Relaxed point defects in AgNbO3 (R3c)

Each is one defect in a periodic cell, named by the atoms that it adds and removes. Nearby atoms may have rearranged, and its site needn't be the most stable one. Unless it was free, the lattice is the bulk crystal's, which may come from another functional.

Zr in place of one Nb atom (Ag12Nb11O36Zr, charge -1), relaxed in r2SCAN:
60
Lattice="5.5374 -6.3941 -4.6216 -2.7687 7.9926 -4.6216 5.5374 6.3941 4.6216" pbc="T T T"
Zr 2.761 1.591 -9.185
O 2.34 3.207 -7.901
O 3.941 -0.471 -5.678
Ag 2.793 1.604 -5.704
O 3.968 3.665 -5.659
O 1.167 4.374 -5.663
Ag -0.007 6.438 -5.69
Ag 5.56 6.366 -5.66
O 5.936 1.525 -5.636
O 3.166 6.377 -5.619
Nb 5.549 3.106 -4.624
Nb 2.726 -1.443 -4.525
O 4.359 -2.051 -3.358
O 4.337 2.056 -3.364
O 7.107 2.728 -3.353
O 1.602 2.756 -3.399
Ag 2.79 4.804 -3.434
Ag 8.3 4.772 -3.407
O 1.591 6.82 -3.353
O 4.36 7.532 -3.357
Ag -0.01 9.612 -3.359
Ag 5.528 9.589 -3.406
O 7.128 -2.725 -3.342
O 2.389 -0.015 -3.293
Ag 5.504 0.016 -3.331
O 7.875 0.014 -3.336
O -0.411 4.73 -3.328
O 5.133 4.751 -3.327
O 7.113 6.789 -3.305
O -1.116 7.545 -3.342
O 2.38 9.531 -3.309
Nb 0.016 6.329 -2.354
Nb 5.546 -3.174 -2.297
Nb 5.508 6.348 -2.34
Nb 8.388 1.728 -2.199
Nb 2.742 1.773 -2.193
O 9.404 0.444 -1.075
O 1.187 1.189 -1.114
O 6.698 1.151 -1.065
Ag 5.544 3.211 -1.062
Ag 2.763 8.004 -1.117
O 3.967 10.022 -1.066
O 1.171 10.69 -1.069
O 3.95 0.476 -1.035
Ag -0.015 3.194 -1.02
O 3.181 3.212 -1.004
O 8.703 3.208 -1.015
O 1.189 5.228 -1.046
O 6.706 5.263 -1.008
O 3.948 5.949 -1.024
O 5.955 7.96 -1.031
O 3.187 12.68 -1.039
Nb 5.543 9.562 -0.065
Nb 5.528 0.048 -0.014
Nb 2.725 4.958 0.108
O 7.106 3.628 1.232
O 4.351 8.448 1.246
O 4.343 4.337 1.252
Ag 5.54 6.402 1.315
Nb 5.53 3.23 2.316

Zr in place of one Nb atom (Ag12Nb11O36Zr, charge +1), loosely relaxed in r2SCAN:
60
Lattice="5.5374 -6.3941 -4.6216 -2.7687 7.9926 -4.6216 5.5374 6.3941 4.6216" pbc="T T T"
O 2.312 3.263 -7.991
O 2.835 0.541 -7.715
Nb 2.581 4.748 -6.806
O 5.855 1.636 -5.827
O 3.129 6.447 -5.719
O 4.07 -0.484 -5.575
Ag 2.774 1.611 -5.566
O 3.883 3.732 -5.609
O 1.112 4.369 -5.631
Ag -0.062 6.422 -5.597
Ag 5.546 6.357 -5.559
Nb 5.538 3.168 -4.725
Nb 2.742 -1.45 -4.463
Nb 2.751 7.942 -4.519
O 7.088 2.704 -3.47
O 4.293 -2.044 -3.351
O 2.355 0.029 -3.352
O 7.832 -0.009 -3.379
O 4.388 2.105 -3.404
O 1.601 2.703 -3.441
Ag 8.168 4.731 -3.416
Ag 2.791 4.787 -3.415
O 5.242 4.893 -3.415
O 1.521 6.848 -3.38
O -1.276 7.377 -3.377
O 4.36 7.52 -3.402
Ag -0.026 9.496 -3.353
Ag 5.521 9.545 -3.414
O 2.357 9.586 -3.404
O 7.108 -2.825 -3.295
Ag 5.504 0.01 -3.349
O -0.414 4.704 -3.341
Nb 8.178 1.714 -2.158
Nb 0.072 6.134 -2.175
Nb 2.885 11.129 -2.231
Nb 2.924 1.752 -2.144
Nb 5.275 6.287 -2.082
O 5.915 8.018 -1.212
O 9.298 0.414 -1.105
O 3.937 0.477 -1.058
O 6.65 1.185 -1.084
O 1.288 1.324 -1.072
O 8.673 3.244 -1.124
O 3.233 3.314 -1.12
O 6.744 5.378 -1.112
O 1.183 10.737 -1.134
Ag -0.09 3.164 -1.009
Ag 5.583 3.282 -1.04
O 1.23 5.166 -1.05
O 3.837 5.979 -1.001
Ag 2.673 8.029 -1.023
O 3.947 10.052 -1.042
Nb 5.549 9.41 0.127
Nb 2.706 4.741 0.376
O 7.129 3.617 1.152
O 4.358 4.319 1.206
O 4.332 8.384 1.222
Ag 5.537 6.386 1.314
O 5.927 4.832 3.358
Zr 5.509 6.545 4.447
